Relaxed structures from a DFT study of one Nb atom on free-standing monolayer h-BN with a four-atom hole (one N and its three neighbours)

They can include metastable forms and reference structures, such as a clean host or a free molecule. Learned potentials proposed many of the starting structures, and made any amorphous part.

A slab (B33N35Nb, net moment 3 μB), relaxed in r2SCAN+rVV10:
69
Lattice="14.9964 0 0 -7.4982 12.9873 0 0 0 14" pbc="T T F"
N -4.956 12.914 6.601
N 4.982 0.001 6.832
B 3.714 0.72 6.792
N 7.482 0.011 6.904
N 9.989 0.018 6.934
N 12.497 0.017 6.944
B 6.226 0.731 6.878
B 8.73 0.736 6.929
N 3.698 2.15 6.916
N 6.214 2.174 6.909
B 4.951 2.885 6.937
N -1.261 10.827 6.942
N 1.238 10.833 6.936
N 3.732 10.837 6.941
N 6.287 10.962 6.925
B -2.51 11.549 6.914
B 4.99 11.55 6.935
B -0.013 11.553 6.923
B 2.486 11.558 6.934
Nb 14.457 0.311 6.99
B 11.24 0.743 6.955
N 8.719 2.179 6.953
N 11.221 2.178 6.99
N 13.73 2.154 7.032
B 2.403 2.804 6.997
B -0.012 2.888 7.045
B 7.462 2.901 6.952
B 9.965 2.903 6.992
B 12.472 2.879 7.024
N -0.023 4.333 7.04
N 2.455 4.289 7.012
N 4.965 4.331 6.979
N 7.466 4.345 6.995
N 9.968 4.343 7.033
N 12.474 4.325 7.047
B 1.231 5.044 7.026
B 3.708 5.039 6.994
B -1.27 5.052 7.049
B 6.214 5.068 6.994
B 8.715 5.071 7.038
N -1.267 6.495 7.049
N 1.236 6.493 7.014
N 3.733 6.501 6.992
N 6.227 6.518 7.009
B -0.012 7.216 7.02
B 2.486 7.221 6.991
B 4.986 7.252 6.991
N -2.511 8.662 7.049
N -0.01 8.662 6.993
N 2.491 8.667 6.967
N 5.01 8.712 6.972
B -1.26 9.383 6.995
B 1.242 9.386 6.963
B 3.744 9.396 6.956
B 6.27 9.5 6.989
N -3.754 10.823 6.999
B -5.024 11.555 7
N 1.146 2.058 7.057
B 11.224 5.056 7.056
N 8.721 6.515 7.083
N 11.228 6.499 7.085
B -2.516 7.218 7.066
B 9.976 7.226 7.115
B 7.473 7.253 7.054
N 7.483 8.705 7.077
B -3.761 9.383 7.081
N 9.986 8.668 7.163
B 8.729 9.406 7.205
N -6.167 10.818 7.399

A slab (B33N35Nb, net moment 3 μB), relaxed in r2SCAN+rVV10:
69
Lattice="14.9964 0 0 -7.4982 12.9873 0 0 0 14" pbc="T T F"
N 12.501 0.061 6.836
N 7.49 0.005 6.872
N 9.989 0.022 6.85
B 3.719 0.695 6.9
B 6.234 0.721 6.883
B 8.73 0.738 6.868
B 11.234 0.762 6.871
N 1.141 1.997 6.905
N 3.7 2.127 6.879
N 6.212 2.167 6.882
N 8.709 2.182 6.891
N 11.19 2.189 6.933
B 2.395 2.772 6.888
B 4.949 2.874 6.883
B 7.457 2.903 6.896
B 9.952 2.913 6.93
N 2.453 4.259 6.899
N 4.965 4.324 6.891
N 7.462 4.349 6.919
B 1.222 5.004 6.935
B 3.703 5.022 6.895
B 6.213 5.07 6.911
N 1.245 6.465 6.926
N 3.738 6.488 6.899
N 6.232 6.526 6.925
B 0.002 7.191 6.945
B 2.492 7.206 6.903
B 4.988 7.25 6.909
N 0.016 8.641 6.924
N 2.51 8.66 6.886
N 5.02 8.718 6.905
B -1.228 9.361 6.938
B 1.262 9.376 6.891
B 3.756 9.412 6.879
B 6.274 9.505 6.929
N -1.213 10.809 6.914
N 1.265 10.826 6.869
N 3.755 10.856 6.855
N 6.292 10.985 6.913
B -2.45 11.53 6.925
B 0.02 11.546 6.882
B 2.507 11.559 6.852
B 5.018 11.605 6.866
Nb -7.009 12.817 6.944
N -4.993 12.893 6.928
N -2.505 12.974 6.9
B -0.041 2.802 6.996
B 12.452 2.875 7.035
N -0.029 4.282 6.981
N 12.462 4.329 7.031
N 9.957 4.354 6.971
B -1.265 5.02 7.007
B 8.712 5.08 6.954
B 11.217 5.06 7.003
N -1.251 6.468 6.984
N 8.722 6.529 6.972
N 11.229 6.504 7
B -2.496 7.192 6.989
B 9.98 7.239 6.99
B 7.48 7.269 6.953
N -2.476 8.63 6.973
N -5.004 8.688 6.994
N 7.498 8.729 6.963
B -3.717 9.347 6.981
B 8.744 9.456 6.987
N -3.66 10.774 6.963
N -6.173 10.91 6.996
B -4.876 11.477 6.967
N 13.679 2.197 7.164

A slab (B33N35Nb, net moment 3 μB), relaxed in r2SCAN+rVV10:
69
Lattice="14.9964 0 0 -7.4982 12.9873 0 0 0 14" pbc="T T F"
N 2.526 0.091 6.668
N 5.008 0.034 6.812
B 3.768 0.783 6.841
N 7.503 0.007 6.865
B 6.267 0.746 6.854
B 8.765 0.722 6.88
B 11.285 0.683 6.889
N -1.12 1.99 6.933
N 11.308 2.119 6.887
N 6.294 2.189 6.905
N 8.791 2.167 6.893
B 12.614 2.765 6.915
B 7.547 2.906 6.925
B 10.057 2.872 6.906
N 10.037 4.323 6.942
N -1.285 10.833 6.897
N 1.197 10.807 6.935
N -3.789 10.888 6.905
B -0.034 11.548 6.894
B 2.436 11.525 6.928
B -5.068 11.64 6.919
B -2.526 11.576 6.858
N 4.994 12.87 6.9
N 2.505 12.969 6.891
N 3.814 2.203 6.993
B 5.056 2.92 6.987
N -2.449 4.255 6.96
N 7.539 4.353 6.978
B -1.222 4.998 7.03
B 11.293 5.026 6.961
B 6.29 5.084 7.034
B 8.788 5.074 6.978
N -3.745 6.496 6.987
N -1.252 6.462 7.028
N 8.762 6.53 7.015
B -2.502 7.214 6.994
B -0.013 7.19 7.043
B 7.515 7.273 7.046
B 9.999 7.267 7.007
N -0.033 8.641 6.998
N 2.459 8.623 7.04
N -5.038 8.738 7.016
N -2.529 8.673 6.965
B 3.7 9.336 7.023
B -3.782 9.431 6.96
B -1.279 9.383 6.953
B 1.212 9.359 6.992
B 6.234 9.431 7.039
N 3.641 10.761 6.967
N 6.145 10.876 6.995
N -6.337 11.02 7.042
B 4.855 11.461 6.95
Nb 7.024 12.712 6.972
B 0.048 2.78 7.073
B 2.563 2.877 7.149
N 0.037 4.264 7.091
N 5.043 4.357 7.064
B 1.264 5.015 7.135
B 3.78 5.057 7.122
N 1.241 6.461 7.096
N 3.758 6.497 7.107
N 6.272 6.53 7.06
B 2.485 7.186 7.087
B 5.007 7.231 7.077
N 4.985 8.673 7.052
N 7.488 8.732 7.059
B 8.701 9.539 7.05
N 2.534 4.325 7.174
N 1.343 2.155 7.332
